Relaxed point defects in HgZn3O4 (Pmn21)

Each is one defect in a periodic cell, named by the atoms that it adds and removes. Nearby atoms may have rearranged, and its site needn't be the most stable one. Unless it was free, the lattice is the bulk crystal's, which may come from another functional.

One interstitial H atom (HHg8O32Zn24, charge +1), loosely relaxed in r2SCAN:
65
Lattice="6.6764 5.7789 -5.4103 6.6764 -5.7789 -5.4103 -6.6764 5.7789 -5.4103" pbc="T T T"
O 5.146 3.78 -14.288
O 8.189 3.78 -14.3
Zn 6.669 4.753 -13.536
O 1.832 2.002 -11.599
O 4.854 2.015 -11.596
O 8.513 2.022 -11.591
O 6.697 4.585 -11.572
O 1.831 7.804 -11.581
O 3.375 4.884 -11.194
Zn 1.748 3.845 -10.961
Zn 5.027 3.825 -10.862
Zn 3.345 1.013 -10.844
Hg 6.683 1.022 -10.757
Zn 10.015 1.039 -10.813
Zn 8.374 3.84 -10.845
Zn 3.344 6.825 -10.835
Zn 1.681 9.618 -10.842
H 0.338 3.301 -9.208
O 1.252 3.599 -8.99
O 5.165 -2.021 -8.878
O 8.199 -2.044 -8.874
O 3.362 1.181 -8.878
O 10.027 1.197 -8.856
O -1.412 3.744 -8.886
O 5.167 3.727 -8.893
O 8.208 3.741 -8.891
O 3.32 6.977 -8.862
O 0.009 0.906 -8.529
O 6.691 0.897 -8.496
O -0.003 6.75 -8.548
Hg 3.34 -0.965 -8.093
Zn 6.684 -1.041 -8.132
Hg 9.994 -0.933 -8.109
Zn 1.716 1.825 -8.081
Zn -1.655 1.926 -8.116
Zn 5.024 1.912 -8.12
Zn 8.347 1.937 -8.121
Zn 6.715 4.727 -8.127
Hg -3.315 4.799 -8.119
Zn -1.684 7.748 -8.141
Zn 1.651 7.759 -8.129
Zn -0.076 4.923 -7.988
Hg 3.574 4.952 -8.05
O 4.857 -3.766 -6.169
O 6.696 -1.209 -6.166
O -1.814 2.032 -6.168
O 1.834 2.018 -6.158
O 4.845 2.021 -6.173
O 6.667 4.564 -6.169
O 0.004 4.622 -6.097
O 3.358 -0.907 -5.807
O -3.335 4.863 -5.841
O 3.321 4.87 -5.84
Hg 6.687 -4.867 -5.419
Zn 5.004 -1.943 -5.443
Hg -0.007 0.937 -5.393
Hg 6.68 0.927 -5.439
Zn 3.349 1.025 -5.397
Zn -1.683 3.844 -5.417
Zn 1.674 3.83 -5.42
Zn 4.998 3.823 -5.416
O 3.341 1.162 -3.44
O -0.017 0.885 -3.107
Zn 1.657 1.911 -2.732
Zn -1.647 1.964 -2.712

One interstitial H atom (HHg8O32Zn24, charge -1), loosely relaxed in r2SCAN:
65
Lattice="6.6764 5.7789 -5.4103 6.6764 -5.7789 -5.4103 -6.6764 5.7789 -5.4103" pbc="T T T"
O 5.15 3.802 -14.323
Zn 6.744 4.702 -13.576
O 1.783 2.038 -11.621
O 4.859 2.04 -11.647
O 8.516 2.047 -11.621
O 6.665 4.549 -11.594
O 1.84 7.763 -11.644
O 3.316 4.866 -11.249
Zn 1.679 9.614 -10.952
Zn 3.331 1.036 -10.916
Zn 10.022 1.049 -10.852
Zn 4.976 3.832 -10.857
Hg -0.002 0.946 -10.785
Hg 6.676 0.997 -10.844
Zn 1.658 3.836 -10.842
Zn 8.382 3.864 -10.842
Hg 0.007 6.769 -10.804
Zn 3.336 6.796 -10.834
O 1.385 9.387 -9.067
O 3.377 1.338 -9.011
O 5.06 -1.964 -8.89
O 8.118 -1.98 -8.889
O 10.018 1.177 -8.886
O 8.122 3.727 -8.887
O 1.501 3.756 -8.887
O 5.159 3.801 -8.908
O 3.34 6.946 -8.87
O -1.445 3.671 -8.831
O 6.659 0.913 -8.557
O 0.012 0.881 -8.517
O -0.018 6.65 -8.524
Zn 1.712 1.908 -8.183
Zn 8.331 1.931 -8.179
Zn 5.006 1.963 -8.183
Zn 6.67 4.791 -8.161
Zn 1.655 7.713 -8.17
Zn -1.648 7.751 -8.187
Hg 3.371 -1.002 -8.078
Zn 6.625 -0.997 -8.116
Hg 9.995 -0.973 -8.129
Zn -1.66 1.888 -8.108
Zn -0.002 4.728 -8.093
Hg 3.322 4.797 -8.115
H 2.118 -0.297 -7.339
O 4.863 -3.74 -6.204
O 6.663 -1.171 -6.159
O 4.852 2.035 -6.214
O 1.847 2.07 -6.208
O 6.654 4.625 -6.207
O -1.811 2.006 -6.144
O -0.017 4.608 -6.125
O -3.351 4.883 -5.961
O 3.327 4.891 -5.825
Hg 0.065 0.908 -5.485
Zn -1.721 3.853 -5.479
Zn 4.999 3.852 -5.461
Zn 5.031 -1.957 -5.377
Zn 3.342 1.039 -5.435
Zn 1.668 3.858 -5.427
O 3.393 -0.905 -5.315
O 3.317 1.328 -3.47
O -0.024 0.946 -3.176
Hg 3.354 -0.909 -2.843
Zn -1.675 1.946 -2.751
Zn 1.624 1.973 -2.751
